Relaxed structures: P2/c ZnWO4(010) on Ibam Ba2ZnAs2(010)

2 cells of ZnWO4(010) on 1 of Ba2ZnAs2(010), with [10-1] along [001]; the film is strained by +3.1% and −4.6% in the plane and +0.9% along its normal. The learned potential PET-MAD placed the film on the substrate, for up to three pairs of terminations. DFT then relaxed up to 6 Å on each side of the interface, with the rest of the substrate held and the rest of the film rigid, and the same atoms of each slab alone.

The interface (16 As, 16 Ba, 64 O, 16 W and 24 Zn atoms), relaxed in r2SCAN+rVV10:
136
Lattice="6.543 0 0 0 6.8807 0 0 0 61.44" pbc="T T F"
Ba 3.272 1.462 6.931
Ba 6.541 5.43 6.929
As 0 2.061 7.381
As 3.267 4.833 7.38
Zn 1.639 3.448 8.826
Zn 4.907 3.45 8.827
As 3.272 2.05 10.211
As 0 4.838 10.213
Ba 0 1.338 10.669
Ba 3.27 5.554 10.67
Ba 3.272 2.097 13.615
Ba 0 4.784 13.615
As 0 1.385 14.038
As 3.272 5.495 14.038
Zn 1.636 0 15.484
Zn 4.907 0 15.484
As 3.272 1.385 16.929
As 0 5.495 16.929
Ba 0 2.097 17.352
Ba 3.272 4.784 17.352
Ba 3.272 1.343 20.333
Ba 0 5.537 20.333
As 0 2.055 20.756
As 3.272 4.826 20.756
Zn 1.636 3.44 22.202
Zn 4.907 3.44 22.202
As 3.272 2.055 23.647
As 0 4.826 23.647
Ba 0 1.343 24.071
Ba 3.272 5.537 24.071
Ba 3.294 2.096 27.058
Ba 0.025 4.781 27.058
As 0.029 1.334 27.441
As 3.299 5.542 27.441
Zn 4.936 0 28.918
Zn 1.665 6.876 28.931
As 3.307 1.462 30.357
As 0.028 5.415 30.357
Ba 0.034 2.034 30.706
Ba 3.301 4.841 30.706
O 0.338 0.496 32.945
O 3.037 6.378 32.947
O 6.346 3.18 33.023
O 3.575 3.696 33.021
Zn 3.288 1.569 33.114
Zn 0.08 5.306 33.112
W 0.033 1.792 34.132
W 3.344 5.081 34.132
O 4.779 1.358 34.531
O 5.14 5.516 34.532
O 1.854 2.076 34.573
O 1.523 4.797 34.572
O 0.189 0.383 35.741
O 3.187 6.492 35.741
O 6.442 3.073 35.79
O 3.477 3.802 35.789
W 1.688 3.438 36.246
W 4.959 6.878 36.224
Zn 1.688 6.879 36.995
Zn 4.96 3.438 37.055
O 4.62 1.377 37.317
O 2.02 2.051 37.334
O 1.357 4.825 37.334
O 5.299 5.499 37.317
O 0.383 0.34 38.718
O 6.265 3.096 38.716
O 3.654 3.781 38.718
O 2.993 6.536 38.716
Zn 3.325 1.718 39.043
Zn 0.054 5.158 39.043
W 0.052 1.718 39.814
W 3.323 5.159 39.814
O 4.819 1.359 40.32
O 1.828 2.076 40.319
O 1.548 4.799 40.32
O 5.099 5.516 40.319
O 0.192 0.355 41.482
O 6.454 3.077 41.48
O 3.463 3.796 41.482
O 3.183 6.518 41.48
W 1.688 3.438 41.987
W 4.959 6.878 41.987
Zn 4.961 3.438 42.759
Zn 1.689 6.878 42.759
O 4.625 1.376 43.082
O 2.021 2.058 43.081
O 1.353 4.816 43.082
O 5.293 5.499 43.081
O 0.383 0.34 44.458
O 6.265 3.096 44.456
O 3.654 3.781 44.458
O 2.993 6.536 44.456
Zn 3.325 1.718 44.783
Zn 0.054 5.158 44.783
W 0.052 1.718 45.554
W 3.323 5.159 45.554
O 4.819 1.359 46.061
O 1.828 2.076 46.06
O 1.548 4.799 46.061
O 5.099 5.516 46.06
O 0.192 0.355 47.222
O 6.454 3.077 47.22
O 3.463 3.796 47.222
O 3.183 6.518 47.22
W 1.688 3.438 47.727
W 4.959 6.878 47.727
Zn 4.961 3.438 48.499
Zn 1.689 6.878 48.499
O 4.625 1.376 48.822
O 2.021 2.058 48.821
O 1.353 4.816 48.822
O 5.293 5.499 48.821
O 0.389 0.327 50.187
O 6.259 3.109 50.185
O 3.66 3.767 50.187
O 2.987 6.55 50.185
Zn 3.326 1.718 50.535
Zn 0.055 5.159 50.535
W 0.053 1.719 51.261
W 3.325 5.159 51.261
O 4.834 1.365 51.792
O 1.815 2.07 51.792
O 1.563 4.806 51.792
O 5.087 5.511 51.792
O 0.175 0.324 52.936
O 6.475 3.11 52.936
O 3.447 3.765 52.936
O 3.204 6.551 52.936
W 1.691 3.437 53.519
W 4.962 6.878 53.519
Zn 4.961 3.439 54.043
Zn 1.69 6.879 54.043
O 4.774 1.44 54.552
O 1.877 1.993 54.552
O 1.502 4.881 54.552
O 5.148 5.434 54.552

The strained slab of P2/c ZnWO4(010) alone (64 O, 16 W and 16 Zn atoms), relaxed in r2SCAN+rVV10:
96
Lattice="6.543 0 0 0 6.8807 0 0 0 35.84" pbc="T T F"
O 0.259 0.283 7.131
O 6.408 3.153 7.131
O 3.53 3.723 7.131
O 3.136 6.593 7.131
Zn 3.333 1.718 7.634
Zn 0.062 5.158 7.634
W 0.062 1.718 8.173
W 3.333 5.158 8.173
O 4.844 1.388 8.748
O 1.822 2.048 8.749
O 1.573 4.828 8.748
O 5.094 5.488 8.749
O 0.191 0.354 9.889
O 6.476 3.081 9.888
O 3.462 3.795 9.889
O 3.205 6.522 9.888
W 1.698 3.438 10.417
W 4.969 6.878 10.417
Zn 4.969 3.438 11.152
Zn 1.698 6.879 11.152
O 4.636 1.388 11.494
O 2.03 2.049 11.494
O 1.365 4.828 11.494
O 5.302 5.489 11.494
O 0.391 0.34 12.867
O 6.273 3.095 12.866
O 3.663 3.78 12.867
O 3.002 6.536 12.866
Zn 3.334 1.717 13.192
Zn 0.063 5.157 13.192
W 0.06 1.718 13.964
W 3.332 5.158 13.964
O 4.827 1.358 14.47
O 1.836 2.075 14.469
O 1.556 4.798 14.47
O 5.108 5.516 14.469
O 0.201 0.355 15.632
O 6.463 3.077 15.629
O 3.472 3.795 15.632
O 3.191 6.517 15.629
W 1.696 3.437 16.136
W 4.968 6.877 16.136
Zn 4.969 3.438 16.909
Zn 1.698 6.878 16.909
O 4.633 1.375 17.232
O 2.03 2.058 17.231
O 1.362 4.816 17.232
O 5.301 5.498 17.231
O 0.391 0.34 18.607
O 6.273 3.095 18.606
O 3.663 3.78 18.607
O 3.002 6.536 18.606
Zn 3.334 1.717 18.933
Zn 0.063 5.157 18.933
W 0.06 1.718 19.704
W 3.332 5.158 19.704
O 4.827 1.358 20.21
O 1.836 2.075 20.209
O 1.556 4.798 20.21
O 5.108 5.516 20.209
O 0.201 0.355 21.372
O 6.463 3.077 21.37
O 3.472 3.795 21.372
O 3.191 6.517 21.37
W 1.696 3.437 21.876
W 4.968 6.877 21.876
Zn 4.969 3.438 22.649
Zn 1.698 6.878 22.649
O 4.633 1.375 22.972
O 2.03 2.058 22.971
O 1.362 4.816 22.972
O 5.301 5.498 22.971
O 0.397 0.326 24.336
O 6.267 3.109 24.335
O 3.668 3.767 24.336
O 2.996 6.549 24.335
Zn 3.335 1.718 24.685
Zn 0.063 5.158 24.685
W 0.062 1.718 25.41
W 3.333 5.159 25.41
O 4.843 1.365 25.942
O 1.824 2.07 25.942
O 1.571 4.805 25.942
O 5.095 5.51 25.942
O 0.184 0.324 27.086
O 6.484 3.11 27.085
O 3.455 3.764 27.086
O 3.212 6.55 27.085
W 1.699 3.437 27.668
W 4.971 6.877 27.668
Zn 4.97 3.438 28.193
Zn 1.698 6.879 28.193
O 4.782 1.44 28.702
O 1.885 1.993 28.702
O 1.511 4.88 28.702
O 5.157 5.433 28.702
